Relaxed crystal structures

ZnSnP4O12 (C2/c), relaxed in r2SCAN:
{"group": "C2/c", "cell": {"a": 12.446, "b": 8.534, "c": 10.664, "beta": 119.88}, "sites": [["Zn", "4e", 0, 0.5152, 0.25], ["Sn", "4c", 0.25, 0.25, 0], ["P", "8f", 0.0089, 0.2466, 0.4845], ["P", "8f", 0.1879, 0.003, 0.6822], ["O", "8f", 0.0221, 0.2941, 0.9013], ["O", "8f", 0.047, 0.3664, 0.4145], ["O", "8f", 0.1102, 0.1579, 0.1408], ["O", "8f", 0.1098, 0.1097, 0.5422], ["O", "8f", 0.1935, 0.4643, 0.8154], ["O", "8f", 0.1912, 0.0677, 0.8121]]}

Zn4Sn3RuP16O48 (P1), relaxed in r2SCAN:
{"group": "P1", "cell": {"a": 10.723, "b": 8.436, "c": 11.268, "alpha": 89.82, "beta": 66.68, "gamma": 89.75}, "sites": [["Zn", "1a", 0.27, 0.48, 0.0009], ["Zn", "1a", 0.278, 0.0158, 0.5069], ["Zn", "1a", 0.7248, 0.9897, 0.494], ["Zn", "1a", 0.7247, 0.5097, -0.002], ["Ru", "1a", 0.2434, 0.249, 0.7603], ["Sn", "1a", 0.244, 0.2057, 0.2521], ["Sn", "1a", 0.7576, 0.7104, 0.2383], ["Sn", "1a", 0.7679, 0.7706, 0.7399], ["P", "1a", 0.9582, 0.2692, 0.5063], ["P", "1a", 0.5378, 0.2379, 0.9825], ["P", "1a", 0.054, 0.7827, 0.9968], ["P", "1a", 0.4714, 0.731, 0.5107], ["P", "1a", 0.5241, 0.9918, 0.1863], ["P", "1a", 0.0383, 0.5168, 0.2973], ["P", "1a", 0.0309, 0.9962, 0.7997], ["P", "1a", 0.4847, 0.4884, 0.699], ["P", "1a", 0.4775, 0.7577, 0.009], ["P", "1a", 0.0632, 0.7317, 0.4868], ["P", "1a", 0.5178, 0.2581, 0.4968], ["P", "1a", 0.9627, 0.2446, 0.0005], ["P", "1a", 0.9994, 0.486, 0.6966], ["P", "1a", 0.4862, 0.006, 0.8087], ["P", "1a", 0.4697, 0.4865, 0.3155], ["P", "1a", 0.9646, 0.0214, 0.2041], ["O", "1a", 0.3682, 0.2169, 0.5567], ["O", "1a", 0.1128, 0.2703, 0.9612], ["O", "1a", 0.1057, 0.2245, 0.4596], ["O", "1a", 0.3953, 0.2975, 0.0234], ["O", "1a", 0.8506, 0.1487, 0.5313], ["O", "1a", 0.6525, 0.349, 0.9233], ["O", "1a", 0.1522, 0.6522, 0.974], ["O", "1a", 0.37, 0.8579, 0.5685], ["O", "1a", 0.069, 0.9061, 0.1002], ["O", "1a", 0.4474, 0.6554, 0.3902], ["O", "1a", 0.9425, 0.4047, 0.4106], ["O", "1a", 0.5557, 0.1533, 0.1026], ["O", "1a", 0.4437, 0.8919, 0.117], ["O", "1a", 0.1171, 0.6272, 0.3581], ["O", "1a", 0.5474, 0.3913, 0.3901], ["O", "1a", 0.9045, 0.1365, 0.1283], ["O", "1a", 0.1439, 0.0806, 0.6928], ["O", "1a", 0.358, 0.4259, 0.8083], ["O", "1a", 0.4246, 0.0297, 0.3197], ["O", "1a", 0.1481, 0.4176, 0.1972], ["O", "1a", 0.6547, 0.9163, 0.1694], ["O", "1a", 0.9534, 0.6121, 0.2487], ["O", "1a", 0.3372, 0.4132, 0.3382], ["O", "1a", 0.0388, 0.1124, 0.2662], ["O", "1a", 0.9054, 0.7529, 0.0353], ["O", "1a", 0.6191, 0.7714, 0.4708], ["O", "1a", 0.6251, 0.7099, 0.967], ["O", "1a", 0.9136, 0.7597, 0.5263], ["O", "1a", 0.3729, 0.6336, 0.0585], ["O", "1a", 0.1565, 0.8673, 0.4649], ["O", "1a", 0.6182, 0.1313, 0.4362], ["O", "1a", 0.8688, 0.3814, 0.0245], ["O", "1a", 0.5556, 0.3421, 0.6048], ["O", "1a", 0.9393, 0.1243, 0.9005], ["O", "1a", 0.4517, 0.846, 0.8943], ["O", "1a", 0.0846, 0.6089, 0.5861], ["O", "1a", 0.9225, 0.3705, 0.6352], ["O", "1a", 0.5664, 0.098, 0.8812], ["O", "1a", 0.1044, 0.8923, 0.8706], ["O", "1a", 0.4275, 0.5879, 0.611], ["O", "1a", 0.5695, 0.5093, 0.1802], ["O", "1a", 0.8456, 0.9263, 0.2971], ["O", "1a", 0.8813, 0.5745, 0.7977], ["O", "1a", 0.5902, 0.9687, 0.6776], ["O", "1a", 0.0977, 0.4053, 0.7369], ["O", "1a", 0.3583, 0.0841, 0.8211], ["O", "1a", 0.9416, 0.9, 0.7574], ["O", "1a", 0.586, 0.5706, 0.7329]]}

ZnSnP4O12 (P21/c), no spin, relaxed in r2SCAN:
{"group": "P2_1/c", "cell": {"a": 10.959, "b": 8.464, "c": 11.228, "beta": 113.65}, "sites": [["Zn", "4e", 0.2131, 0.0059, 0.0039], ["Sn", "4e", 0.2644, 0.2099, 0.7636], ["P", "4e", 0.0263, 0.7382, 0.0113], ["P", "4e", 0.0287, 0.0068, 0.3164], ["P", "4e", 0.441, 0.7258, 0.9951], ["P", "4e", 0.4642, 0.515, 0.7963], ["O", "4e", 0.0507, 0.5968, 0.1105], ["O", "4e", 0.0526, 0.6601, 0.8935], ["O", "4e", 0.0688, 0.0197, 0.8197], ["O", "4e", 0.1157, 0.205, 0.0379], ["O", "4e", 0.1346, 0.6473, 0.5777], ["O", "4e", 0.1579, 0.0827, 0.3402], ["O", "4e", 0.3415, 0.6468, 0.4721], ["O", "4e", 0.3516, 0.0829, 0.1996], ["O", "4e", 0.3924, 0.6175, 0.8677], ["O", "4e", 0.4141, 0.2386, 0.968], ["O", "4e", 0.4314, 0.5987, 0.0984], ["O", "4e", 0.4607, 0.1144, 0.7582]]}

Zn4Sn3MoP16O48 (P1), relaxed in r2SCAN:
{"group": "P1", "cell": {"a": 10.471, "b": 8.442, "c": 11.736, "alpha": 89.56, "beta": 75.43, "gamma": 90.82}, "sites": [["Zn", "1a", 0.2049, 0.4815, 0.0336], ["Zn", "1a", 0.3395, -0.0509, 0.4408], ["Zn", "1a", 0.7388, 0.9836, 0.5337], ["Zn", "1a", 0.6534, 0.4813, 0.0425], ["Mo", "1a", 0.2525, 0.2233, 0.7323], ["Sn", "1a", 0.2371, 0.2576, 0.2965], ["Sn", "1a", 0.7504, 0.7719, 0.2201], ["Sn", "1a", 0.7755, 0.7286, 0.7449], ["P", "1a", 0.9647, 0.2966, 0.5071], ["P", "1a", 0.4578, 0.2248, 0.9917], ["P", "1a", 0.033, 0.8227, 1.0145], ["P", "1a", 0.5339, 0.6944, 0.5153], ["P", "1a", 0.5021, 0.965, 0.1496], ["P", "1a", 0.0098, 0.5403, 0.3102], ["P", "1a", -0.0226, 1.0306, 0.8307], ["P", "1a", 0.5452, 0.417, 0.6639], ["P", "1a", 0.4751, 0.724, -0.0273], ["P", "1a", 0.0531, 0.7704, 0.4933], ["P", "1a", 0.54, 0.201, 0.4557], ["P", "1a", 0.9296, 0.2833, 0.0219], ["P", "1a", 1.0413, 0.5137, 0.6721], ["P", "1a", 0.4794, -0.0161, 0.7929], ["P", "1a", 0.4898, 0.474, 0.3255], ["P", "1a", 0.9731, 0.0549, 0.2012], ["O", "1a", 0.3967, 0.1513, 0.4979], ["O", "1a", 0.0684, 0.3413, 0.9998], ["O", "1a", 0.1093, 0.2625, 0.4673], ["O", "1a", 0.3182, 0.2757, 0.0138], ["O", "1a", 0.8641, 0.1682, 0.5253], ["O", "1a", 0.5692, 0.3403, 0.9587], ["O", "1a", 0.1268, 0.6919, 1.003], ["O", "1a", 0.4201, 0.7985, 0.5203], ["O", "1a", 0.0694, 0.9538, 0.1019], ["O", "1a", 0.5596, 0.5833, 0.4022], ["O", "1a", 0.9339, 0.4289, 0.4174], ["O", "1a", 0.4688, 0.1365, 0.1108], ["O", "1a", 0.4328, 0.8556, 0.0702], ["O", "1a", 0.0578, 0.6914, 0.3697], ["O", "1a", 0.5569, 0.307, 0.3392], ["O", "1a", 0.8936, 0.1667, 0.1344], ["O", "1a", 0.0742, 0.1029, 0.7274], ["O", "1a", 0.4306, 0.3356, 0.7466], ["O", "1a", 0.4256, -0.0629, 0.2737], ["O", "1a", 0.1351, 0.4629, 0.2386], ["O", "1a", 0.6475, 0.9474, 0.1197], ["O", "1a", 0.9165, 0.5887, 0.2419], ["O", "1a", 0.3446, 0.4679, 0.3751], ["O", "1a", 0.0539, 0.1506, 0.2622], ["O", "1a", 0.887, 0.791, 0.0508], ["O", "1a", 0.6668, 0.7641, 0.5129], ["O", "1a", 0.6168, 0.6787, 0.9635], ["O", "1a", 0.9143, 0.8138, 0.5548], ["O", "1a", 0.3753, 0.5949, -0.0012], ["O", "1a", 0.1547, 0.8993, 0.4698], ["O", "1a", 0.6391, 0.0735, 0.4265], ["O", "1a", 0.8236, 0.4022, 0.038], ["O", "1a", 0.5832, 0.3185, 0.5429], ["O", "1a", 0.9136, 0.1656, 0.9211], ["O", "1a", 0.4707, 0.8094, 0.852], ["O", "1a", 0.102, 0.6282, 0.5616], ["O", "1a", 0.9455, 0.3948, 0.6254], ["O", "1a", 0.4952, 0.0854, 0.9011], ["O", "1a", 0.0637, 0.9233, 0.8952], ["O", "1a", 0.4841, 0.574, 0.6214], ["O", "1a", 0.5412, 0.5203, 0.1991], ["O", "1a", 0.8728, 0.9455, 0.2782], ["O", "1a", 0.9505, 0.6075, 0.7661], ["O", "1a", 0.604, 0.997, 0.6973], ["O", "1a", 0.1528, 0.4337, 0.7025], ["O", "1a", 0.3507, 0.0131, 0.765], ["O", "1a", 0.8644, 0.9386, 0.8082], ["O", "1a", 0.6669, 0.4534, 0.6993]]}

Zn4Sn3WP16O48 (P1), relaxed in r2SCAN:
{"group": "P1", "cell": {"a": 10.439, "b": 8.369, "c": 11.89, "alpha": 89.34, "beta": 71.26, "gamma": 88.29}, "sites": [["Zn", "1a", 0.2198, 0.5213, 0.0226], ["Zn", "1a", 0.2177, 0.0163, 0.5502], ["Zn", "1a", 0.8004, 1.0086, 0.453], ["Zn", "1a", 0.7647, 0.5402, -0.047], ["W", "1a", 0.2427, 0.2579, 0.766], ["Sn", "1a", 0.2713, 0.2132, 0.2355], ["Sn", "1a", 0.7186, 0.7437, 0.3394], ["Sn", "1a", 0.6787, 0.6815, 0.7086], ["P", "1a", 0.9929, 0.2608, 0.5078], ["P", "1a", 0.5479, 0.2228, 0.987], ["P", "1a", -0.0254, 0.7654, 1.0065], ["P", "1a", 0.4191, 0.69, 0.552], ["P", "1a", 0.5525, 0.9711, 0.1664], ["P", "1a", 0.0186, 0.5048, 0.3081], ["P", "1a", -0.0123, 1.0002, 0.8129], ["P", "1a", 0.4125, 0.45, 0.7343], ["P", "1a", 0.481, 0.7454, 0.0057], ["P", "1a", 0.0331, 0.7532, 0.4849], ["P", "1a", 0.5114, 0.2297, 0.5233], ["P", "1a", 0.9504, 0.2448, -0.0125], ["P", "1a", 1.005, 0.5056, 0.6804], ["P", "1a", 0.467, 0.0031, 0.8388], ["P", "1a", 0.4776, 0.4695, 0.3478], ["P", "1a", 1.0036, 0.0231, 0.1656], ["O", "1a", 0.3626, 0.1816, 0.5895], ["O", "1a", 0.1012, 0.2609, 0.9334], ["O", "1a", 0.1339, 0.2108, 0.5004], ["O", "1a", 0.4, 0.2497, 0.0536], ["O", "1a", 0.8833, 0.1441, 0.5388], ["O", "1a", 0.6382, 0.3593, 0.961], ["O", "1a", 0.0777, 0.6341, 0.9825], ["O", "1a", 0.3444, 0.8426, 0.5511], ["O", "1a", -0.0296, 0.8494, 0.1278], ["O", "1a", 0.3856, 0.5658, 0.4631], ["O", "1a", 0.9962, 0.3464, 0.3865], ["O", "1a", 0.6079, 0.0817, 0.0511], ["O", "1a", 0.5041, 0.8108, 0.1211], ["O", "1a", 0.0814, 0.6232, 0.3793], ["O", "1a", 0.5133, 0.3015, 0.3967], ["O", "1a", 0.9207, 0.1348, 0.1006], ["O", "1a", 0.1208, 0.0704, 0.7303], ["O", "1a", 0.2917, 0.4422, 0.8597], ["O", "1a", 0.429, 0.0478, 0.2522], ["O", "1a", 0.1267, 0.4663, 0.1927], ["O", "1a", 0.6658, 0.9266, 0.2104], ["O", "1a", 0.8841, 0.5581, 0.302], ["O", "1a", 0.3965, 0.4346, 0.2697], ["O", "1a", 0.1504, 0.0515, 0.1211], ["O", "1a", 0.8334, 0.7291, 0.0143], ["O", "1a", 0.5707, 0.698, 0.5223], ["O", "1a", 0.6182, 0.6992, 0.9188], ["O", "1a", 0.8878, 0.7981, 0.5031], ["O", "1a", 0.3743, 0.6261, 0.0418], ["O", "1a", 0.1336, 0.8813, 0.4567], ["O", "1a", 0.6119, 0.0923, 0.4955], ["O", "1a", 0.8644, 0.3898, 0.0243], ["O", "1a", 0.5451, 0.3704, 0.5887], ["O", "1a", 0.9033, 0.146, 0.8933], ["O", "1a", 0.4217, 0.9004, 0.9576], ["O", "1a", 0.0562, 0.6549, 0.5947], ["O", "1a", 0.9403, 0.4016, 0.6018], ["O", "1a", 0.5611, 0.136, 0.8635], ["O", "1a", 0.0358, 0.9008, 0.9086], ["O", "1a", 0.3597, 0.6095, 0.6768], ["O", "1a", 0.6055, 0.5618, 0.2933], ["O", "1a", 0.9309, 1.0383, 0.2952], ["O", "1a", 0.8897, 0.5551, 0.786], ["O", "1a", 0.5489, 0.901, 0.7381], ["O", "1a", 0.1231, 0.4212, 0.7008], ["O", "1a", 0.3406, 0.08, 0.8291], ["O", "1a", 0.9057, 0.9157, 0.7557], ["O", "1a", 0.5284, 0.5074, 0.7738]]}

Zn4Sn3MoP16O48 (P1), relaxed in PBE0:
{"group": "P1", "cell": {"a": 10.61, "b": 8.008, "c": 13.13, "alpha": 91, "beta": 75.03, "gamma": 88.49}, "sites": [["Zn", "1a", 0.2402, 0.492, -0.0096], ["Zn", "1a", 0.3503, -0.136, 0.403], ["Zn", "1a", 0.6809, 1.0733, 0.5826], ["Zn", "1a", 0.6777, 0.4892, 0.0775], ["Mo", "1a", 0.2562, 0.1867, 0.757], ["Sn", "1a", 0.2425, 0.309, 0.309], ["Sn", "1a", 0.7681, 0.8514, 0.2717], ["Sn", "1a", 0.8102, 0.7314, 0.7523], ["P", "1a", 0.9553, 0.2665, 0.4973], ["P", "1a", 0.4708, 0.2323, 1.0353], ["P", "1a", 0.0326, 0.8085, 1.0621], ["P", "1a", 0.5556, 0.723, 0.5271], ["P", "1a", 0.4503, 0.9169, 0.156], ["P", "1a", -0.028, 0.5681, 0.3751], ["P", "1a", -0.009, 0.9765, 0.8752], ["P", "1a", 0.5013, 0.4008, 0.6351], ["P", "1a", 0.4856, 0.7072, -0.0308], ["P", "1a", 0.0571, 0.7526, 0.5399], ["P", "1a", 0.4973, 0.215, 0.4421], ["P", "1a", 0.9651, 0.2949, 0.0104], ["P", "1a", 1.0471, 0.452, 0.66], ["P", "1a", 0.5107, 0.0272, 0.8402], ["P", "1a", 0.5503, 0.5352, 0.3315], ["P", "1a", 1.0204, 0.1102, 0.1882], ["O", "1a", 0.3854, 0.1225, 0.4242], ["O", "1a", 0.1046, 0.3374, 0.9649], ["O", "1a", 0.0957, 0.2274, 0.4442], ["O", "1a", 0.3565, 0.3483, 0.044], ["O", "1a", 0.865, 0.1272, 0.5197], ["O", "1a", 0.5771, 0.2891, 1.0809], ["O", "1a", 0.1154, 0.6606, 1.0693], ["O", "1a", 0.4369, 0.8156, 0.5168], ["O", "1a", 0.0917, 0.9699, 0.104], ["O", "1a", 0.6111, 0.5995, 0.4252], ["O", "1a", 0.9021, 0.4054, 0.4303], ["O", "1a", 0.4116, 0.0693, 0.0907], ["O", "1a", 0.4125, 0.7689, 0.0854], ["O", "1a", -0.04, 0.6914, 0.4736], ["O", "1a", 0.5452, 0.3394, 0.3463], ["O", "1a", 0.9419, 0.2262, 0.1267], ["O", "1a", 0.0977, 0.0245, 0.7849], ["O", "1a", 0.3969, 0.3734, 0.7335], ["O", "1a", 0.3479, -0.0779, 0.2582], ["O", "1a", 0.1129, 0.5282, 0.3255], ["O", "1a", 0.5899, 0.9092, 0.1521], ["O", "1a", 0.8925, 0.6402, 0.3085], ["O", "1a", 0.4184, 0.613, 0.3454], ["O", "1a", 0.1234, 0.2112, 0.2134], ["O", "1a", 0.8893, 0.8061, 0.113], ["O", "1a", 0.6661, 0.819, 0.5455], ["O", "1a", 0.6069, 0.6101, 0.9729], ["O", "1a", 0.9687, 0.8363, 0.6354], ["O", "1a", 0.3872, 0.631, -0.0786], ["O", "1a", 0.1654, 0.8451, 0.4751], ["O", "1a", 0.6133, 0.1188, 0.4547], ["O", "1a", 0.8615, 0.4244, 0.0142], ["O", "1a", 0.4434, 0.3446, 0.5385], ["O", "1a", 0.9335, 0.1323, 0.9508], ["O", "1a", 0.5363, 0.8706, 0.9063], ["O", "1a", 0.1163, 0.581, 0.5728], ["O", "1a", 0.9461, 0.365, 0.6064], ["O", "1a", 0.5342, 0.176, 0.9152], ["O", "1a", 0.0549, 0.8509, 0.9417], ["O", "1a", 0.5129, 0.5961, 0.6214], ["O", "1a", 0.6507, 0.5593, 0.2289], ["O", "1a", 0.9228, 1.0332, 0.2752], ["O", "1a", 0.9653, 0.5455, 0.7549], ["O", "1a", 0.6183, 1.0228, 0.7416], ["O", "1a", 0.1485, 0.3329, 0.6745], ["O", "1a", 0.3727, 0.0349, 0.8329], ["O", "1a", 0.8741, 0.8965, 0.855], ["O", "1a", 0.6318, 0.3217, 0.6242]]}

Zn3FeSn4P16O48 (P2), relaxed in r2SCAN:
{"group": "P2", "cell": {"a": 11.09, "b": 8.423, "c": 11.132, "beta": 112.81}, "sites": [["Zn", "1a", 0, 0, 0], ["Zn", "1b", 0, 0.4982, 0.5], ["Zn", "1c", 0.5, 0.999, 0], ["Fe", "1d", 0.5, 0.5059, 0.5], ["Sn", "2e", 0.0165, 0.1556, 0.2886], ["Sn", "2e", 0.4797, 0.6547, 0.2129], ["P", "2e", 0.1711, 0.6871, 0.9797], ["P", "2e", 0.191, 0.4709, 0.7858], ["P", "2e", 0.2134, 0.4481, 0.1918], ["P", "2e", 0.243, 0.7297, 0.5032], ["P", "2e", 0.2544, 0.2266, 0.9973], ["P", "2e", 0.2804, 0.949, 0.3062], ["P", "2e", 0.311, 0.9712, 0.7145], ["P", "2e", 0.3277, 0.1866, 0.5186], ["O", "2e", 0.0814, 0.3883, 0.6733], ["O", "2e", 0.0874, 0.8296, 0.9412], ["O", "2e", 0.112, 0.3538, 0.2149], ["O", "2e", 0.1145, 0.1723, 0.9505], ["O", "2e", 0.116, 0.5667, 0.8589], ["O", "2e", 0.1344, 0.6129, 0.4646], ["O", "2e", 0.1421, 0.5882, 0.0898], ["O", "2e", 0.1691, 0.0203, 0.1943], ["O", "2e", 0.184, 0.2079, 0.482], ["O", "2e", 0.2099, 0.8501, 0.3842], ["O", "2e", 0.2241, 0.0715, 0.7524], ["O", "2e", 0.2264, 0.8421, 0.6116], ["O", "2e", 0.2715, 0.342, 0.8908], ["O", "2e", 0.2812, 0.5675, 0.7497], ["O", "2e", 0.2851, 0.3455, 0.1169], ["O", "2e", 0.3155, 0.7066, 0.0188], ["O", "2e", 0.3233, 0.5199, 0.3045], ["O", "2e", 0.3541, 0.0899, 0.4059], ["O", "2e", 0.3648, 0.112, 0.0364], ["O", "2e", 0.3802, 0.8528, 0.2819], ["O", "2e", 0.3835, 0.6786, 0.5476], ["O", "2e", 0.3839, 0.0629, 0.6371], ["O", "2e", 0.4126, 0.3282, 0.5568], ["O", "2e", 0.421, 0.888, 0.8262]]}

Zn4CrSn3P16O48 (P1), relaxed in r2SCAN:
{"group": "P1", "cell": {"a": 10.594, "b": 8.377, "c": 11.399, "alpha": 89.81, "beta": 69.16, "gamma": 89.6}, "sites": [["Zn", "1a", 0.252, 0.471, 0.0037], ["Zn", "1a", 0.2764, 0.0244, 0.5105], ["Zn", "1a", 0.7277, 0.9873, 0.5012], ["Zn", "1a", 0.6989, 0.5056, 0.0286], ["Cr", "1a", 0.2542, 0.2585, 0.76], ["Sn", "1a", 0.2418, 0.2181, 0.2613], ["Sn", "1a", 0.7542, 0.724, 0.2337], ["Sn", "1a", 0.7712, 0.7698, 0.7517], ["P", "1a", 0.9666, 0.2657, 0.5115], ["P", "1a", 0.5206, 0.2395, 0.9887], ["P", "1a", 0.0494, 0.7928, 1.0061], ["P", "1a", 0.4806, 0.7409, 0.51], ["P", "1a", 0.5158, 0.9903, 0.1844], ["P", "1a", 0.0309, 0.5222, 0.3084], ["P", "1a", 0.0341, 1.0133, 0.8082], ["P", "1a", 0.4961, 0.4896, 0.6929], ["P", "1a", 0.4748, 0.7528, 0.0051], ["P", "1a", 0.0558, 0.7402, 0.4968], ["P", "1a", 0.5238, 0.2578, 0.4909], ["P", "1a", 0.9604, 0.2604, 0.0119], ["P", "1a", 1.0112, 0.4887, 0.6957], ["P", "1a", 0.4881, 0.0056, 0.8079], ["P", "1a", 0.4611, 0.4944, 0.3263], ["P", "1a", 0.9645, 0.0261, 0.2072], ["O", "1a", 0.3767, 0.2151, 0.5398], ["O", "1a", 0.1052, 0.2982, 0.988], ["O", "1a", 0.1132, 0.2168, 0.4647], ["O", "1a", 0.3763, 0.2886, 0.0204], ["O", "1a", 0.8586, 0.1462, 0.5312], ["O", "1a", 0.6299, 0.3582, 0.9389], ["O", "1a", 0.1426, 0.6556, 0.9815], ["O", "1a", 0.3813, 0.8694, 0.5659], ["O", "1a", 0.0707, 0.908, 0.1113], ["O", "1a", 0.4519, 0.6666, 0.3921], ["O", "1a", 0.9488, 0.4097, 0.4234], ["O", "1a", 0.5371, 0.1581, 0.1098], ["O", "1a", 0.4384, 0.8892, 0.1101], ["O", "1a", 0.1023, 0.6521, 0.3646], ["O", "1a", 0.5509, 0.3974, 0.3903], ["O", "1a", 0.9038, 0.1343, 0.1253], ["O", "1a", 0.1516, 0.0887, 0.7062], ["O", "1a", 0.3694, 0.4322, 0.7968], ["O", "1a", 0.4203, 0.0152, 0.3152], ["O", "1a", 0.1446, 0.4305, 0.2134], ["O", "1a", 0.6522, 0.9252, 0.164], ["O", "1a", 0.9353, 0.5998, 0.2588], ["O", "1a", 0.3245, 0.4263, 0.3583], ["O", "1a", 0.0364, 0.1239, 0.2699], ["O", "1a", 0.9005, 0.7698, 0.0412], ["O", "1a", 0.6288, 0.7792, 0.4709], ["O", "1a", 0.6213, 0.7051, 0.9745], ["O", "1a", 0.9055, 0.7676, 0.5418], ["O", "1a", 0.3716, 0.6272, 0.0459], ["O", "1a", 0.1476, 0.8766, 0.4822], ["O", "1a", 0.628, 0.1342, 0.4342], ["O", "1a", 0.8586, 0.3909, 0.0353], ["O", "1a", 0.5586, 0.3397, 0.6023], ["O", "1a", 0.9495, 0.1509, 0.8998], ["O", "1a", 0.4547, 0.8418, 0.8873], ["O", "1a", 0.0889, 0.6046, 0.5815], ["O", "1a", 0.937, 0.3582, 0.6407], ["O", "1a", 0.5605, 0.0992, 0.8885], ["O", "1a", 0.101, 0.9088, 0.8871], ["O", "1a", 0.4397, 0.5956, 0.6057], ["O", "1a", 0.5449, 0.5106, 0.1911], ["O", "1a", 0.8485, 0.929, 0.2949], ["O", "1a", 0.8963, 0.5785, 0.7902], ["O", "1a", 0.5934, 0.9744, 0.6826], ["O", "1a", 0.1154, 0.4167, 0.7379], ["O", "1a", 0.361, 0.0854, 0.8133], ["O", "1a", 0.9425, 0.9195, 0.7643], ["O", "1a", 0.6032, 0.566, 0.7254]]}

Zn4CoSn3P16O48 (P1), relaxed in r2SCAN:
{"group": "P1", "cell": {"a": 10.754, "b": 8.447, "c": 11.168, "alpha": 89.66, "beta": 67.32, "gamma": 89.65}, "sites": [["Zn", "1a", 0.2725, 0.4935, -0.0031], ["Zn", "1a", 0.2572, 0.0278, 0.5069], ["Zn", "1a", 0.7328, 1.0216, 0.4957], ["Zn", "1a", 0.7495, 0.5291, -0.0037], ["Co", "1a", 0.234, 0.2285, 0.7693], ["Sn", "1a", 0.2542, 0.1904, 0.2245], ["Sn", "1a", 0.7382, 0.6988, 0.2713], ["Sn", "1a", 0.7665, 0.7373, 0.7207], ["P", "1a", 0.9809, 0.2581, 0.4988], ["P", "1a", 0.5549, 0.2459, 0.9812], ["P", "1a", 0.0227, 0.7548, 0.9986], ["P", "1a", 0.4398, 0.7228, 0.5151], ["P", "1a", 0.5263, 0.9923, 0.1895], ["P", "1a", 0.0504, 0.5065, 0.2878], ["P", "1a", 0.0052, 0.9865, 0.8001], ["P", "1a", 0.4555, 0.4884, 0.7066], ["P", "1a", 0.4875, 0.7636, 0.0026], ["P", "1a", 0.0735, 0.7178, 0.4782], ["P", "1a", 0.5017, 0.2586, 0.501], ["P", "1a", 0.9526, 0.2229, 0.0045], ["P", "1a", 1.0168, 0.4821, 0.6917], ["P", "1a", 0.5039, 0.0157, 0.8014], ["P", "1a", 0.4639, 0.4844, 0.3083], ["P", "1a", 0.9495, 0.0056, 0.2087], ["O", "1a", 0.3545, 0.2154, 0.5589], ["O", "1a", 0.1026, 0.2242, 0.9633], ["O", "1a", 0.1254, 0.204, 0.4521], ["O", "1a", 0.4124, 0.3035, 0.0228], ["O", "1a", 0.8697, 0.1424, 0.53], ["O", "1a", 0.6661, 0.3613, 0.9303], ["O", "1a", 0.1304, 0.6357, 0.9743], ["O", "1a", 0.3456, 0.8564, 0.5663], ["O", "1a", 0.0325, 0.8788, 0.1043], ["O", "1a", 0.4142, 0.6432, 0.3953], ["O", "1a", 0.9649, 0.3843, 0.3977], ["O", "1a", 0.5749, 0.1465, 0.0966], ["O", "1a", 0.451, 0.8919, 0.1155], ["O", "1a", 0.1322, 0.6101, 0.3507], ["O", "1a", 0.5336, 0.3902, 0.392], ["O", "1a", 0.8847, 0.12, 0.1356], ["O", "1a", 0.1267, 0.0696, 0.704], ["O", "1a", 0.3347, 0.4151, 0.8143], ["O", "1a", 0.4189, 0.0438, 0.3149], ["O", "1a", 0.1568, 0.4125, 0.1806], ["O", "1a", 0.6456, 0.906, 0.1914], ["O", "1a", 0.9575, 0.6028, 0.2502], ["O", "1a", 0.3464, 0.3961, 0.307], ["O", "1a", 0.0391, 0.0922, 0.2563], ["O", "1a", 0.8773, 0.7096, 0.0364], ["O", "1a", 0.5872, 0.7533, 0.4788], ["O", "1a", 0.6339, 0.7175, 0.9596], ["O", "1a", 0.9242, 0.7301, 0.516], ["O", "1a", 0.3809, 0.6419, 0.0475], ["O", "1a", 0.1555, 0.8625, 0.4539], ["O", "1a", 0.6051, 0.1337, 0.446], ["O", "1a", 0.8741, 0.3714, 0.0269], ["O", "1a", 0.5361, 0.3488, 0.61], ["O", "1a", 0.9162, 0.1109, 0.9057], ["O", "1a", 0.4623, 0.8612, 0.8909], ["O", "1a", 0.1032, 0.6047, 0.5813], ["O", "1a", 0.9464, 0.3659, 0.6239], ["O", "1a", 0.5826, 0.1147, 0.8716], ["O", "1a", 0.0667, 0.8664, 0.8731], ["O", "1a", 0.3913, 0.5835, 0.6208], ["O", "1a", 0.5757, 0.5289, 0.1839], ["O", "1a", 0.8321, 0.9233, 0.3158], ["O", "1a", 0.8984, 0.5701, 0.7894], ["O", "1a", 0.6124, 0.9689, 0.6744], ["O", "1a", 0.1097, 0.3975, 0.7377], ["O", "1a", 0.3796, 0.091, 0.8019], ["O", "1a", 0.9151, 0.9074, 0.7473], ["O", "1a", 0.549, 0.5773, 0.7467]]}

Zn3Sn4VP16O48 (P2), relaxed in r2SCAN:
{"group": "P2", "cell": {"a": 11.088, "b": 8.431, "c": 11.122, "beta": 113.21}, "sites": [["Zn", "1a", 0, 0, 0], ["Zn", "1b", 0, 0.4968, 0.5], ["Zn", "1c", 0.5, 0.9979, 0], ["Sn", "2e", 0.0157, 0.1562, 0.2872], ["Sn", "2e", 0.4843, 0.6551, 0.2134], ["V", "1d", 0.5, 0.5073, 0.5], ["P", "2e", 0.1741, 0.6884, 0.9821], ["P", "2e", 0.1919, 0.472, 0.7883], ["P", "2e", 0.217, 0.4474, 0.1955], ["P", "2e", 0.2401, 0.7321, 0.5031], ["P", "2e", 0.2569, 0.2276, 0.9995], ["P", "2e", 0.2792, 0.9489, 0.3058], ["P", "2e", 0.3099, 0.9716, 0.7144], ["P", "2e", 0.3273, 0.1862, 0.5191], ["O", "2e", 0.0822, 0.3889, 0.675], ["O", "2e", 0.0885, 0.8294, 0.9431], ["O", "2e", 0.1127, 0.3546, 0.2145], ["O", "2e", 0.1164, 0.174, 0.9516], ["O", "2e", 0.1173, 0.5656, 0.8625], ["O", "2e", 0.1319, 0.6144, 0.4635], ["O", "2e", 0.1491, 0.5911, 0.0955], ["O", "2e", 0.1675, 0.021, 0.1932], ["O", "2e", 0.1831, 0.2071, 0.4821], ["O", "2e", 0.2076, 0.8511, 0.3832], ["O", "2e", 0.2216, 0.8451, 0.6105], ["O", "2e", 0.2262, 0.0737, 0.7549], ["O", "2e", 0.2745, 0.3436, 0.8933], ["O", "2e", 0.2808, 0.5703, 0.7517], ["O", "2e", 0.2883, 0.3458, 0.1199], ["O", "2e", 0.318, 0.7101, 0.0179], ["O", "2e", 0.3273, 0.5143, 0.3117], ["O", "2e", 0.3532, 0.0898, 0.4059], ["O", "2e", 0.3674, 0.1127, 0.0388], ["O", "2e", 0.3784, 0.8517, 0.2819], ["O", "2e", 0.3813, 0.6827, 0.5509], ["O", "2e", 0.3835, 0.0612, 0.6373], ["O", "2e", 0.4124, 0.3271, 0.559], ["O", "2e", 0.4201, 0.8854, 0.8254]]}
